Relaxed structures from a DFT study of the etch step *AlF2 + *F → AlF3(g) (the Al is an adatom, and takes F from the terrace) on Al(111) with 8.2 F per nm² on its terrace

They can include metastable forms and reference structures, such as a clean host or a free molecule. Learned potentials proposed many of the starting structures, and made any amorphous part.

A slab (Al65F11), relaxed in r2SCAN+rVV10 with the first 32 atoms held:
76
Lattice="11.281 0 0 -5.6405 9.7696 0 0 0 25" pbc="T T F"
Al 0 1.628 6
Al 2.82 1.628 6
Al 5.641 1.628 6
Al 8.461 1.628 6
Al -1.41 4.071 6
Al 1.41 4.071 6
Al 4.23 4.071 6
Al 7.051 4.071 6
Al -2.82 6.513 6
Al 0 6.513 6
Al 2.82 6.513 6
Al 5.641 6.513 6
Al -4.23 8.956 6
Al -1.41 8.956 6
Al 1.41 8.956 6
Al 4.23 8.956 6
Al 1.41 0.814 8.303
Al 4.23 0.814 8.303
Al 7.051 0.814 8.303
Al 9.871 0.814 8.303
Al 0 3.257 8.303
Al 2.82 3.257 8.303
Al 5.64 3.257 8.303
Al 8.461 3.257 8.303
Al -1.41 5.699 8.303
Al 1.41 5.699 8.303
Al 4.23 5.699 8.303
Al 7.051 5.699 8.303
Al -2.82 8.141 8.303
Al 0 8.141 8.303
Al 2.82 8.141 8.303
Al 5.641 8.141 8.303
Al 4.222 2.446 10.539
Al 9.861 2.438 10.511
Al 1.418 2.46 10.546
Al 5.654 4.809 10.545
Al 0.051 4.925 10.521
Al 1.406 7.311 10.534
Al 4.193 7.378 10.528
Al 8.539 0.044 10.586
Al 8.417 4.843 10.579
Al 7.045 7.314 10.559
Al -0.078 9.758 10.558
Al 7.076 2.423 10.697
Al 2.861 4.918 10.705
Al -1.43 7.359 10.672
Al -2.808 9.709 10.822
Al 5.66 9.725 10.768
Al 5.435 6.39 12.629
Al 1.431 8.977 12.61
Al 0.004 1.806 12.75
Al -1.287 4.103 12.683
Al 2.73 1.811 12.76
Al -2.932 6.283 12.804
Al 5.509 1.505 12.883
Al 1.388 4.254 12.924
Al -0.075 6.567 12.948
Al 8.472 1.584 13.106
Al 2.769 6.672 13.082
Al -4.215 8.7 13.108
Al 4.247 9.004 13.128
Al 6.98 3.893 13.169
Al 4.266 3.995 13.151
Al -1.438 8.89 13.492
F 1.349 1.331 13.98
F 7.606 5.281 14.232
F 5.691 8.82 14.312
F 9.179 0.441 14.389
F 4.906 0.524 14.421
F 7.827 2.729 14.389
F -0.63 7.571 14.474
F -2.973 8.873 14.479
F 4.01 4.147 15.036
F 2.755 6.474 14.99
Al 2.35 4.76 15.273
F 1.868 4.523 16.823
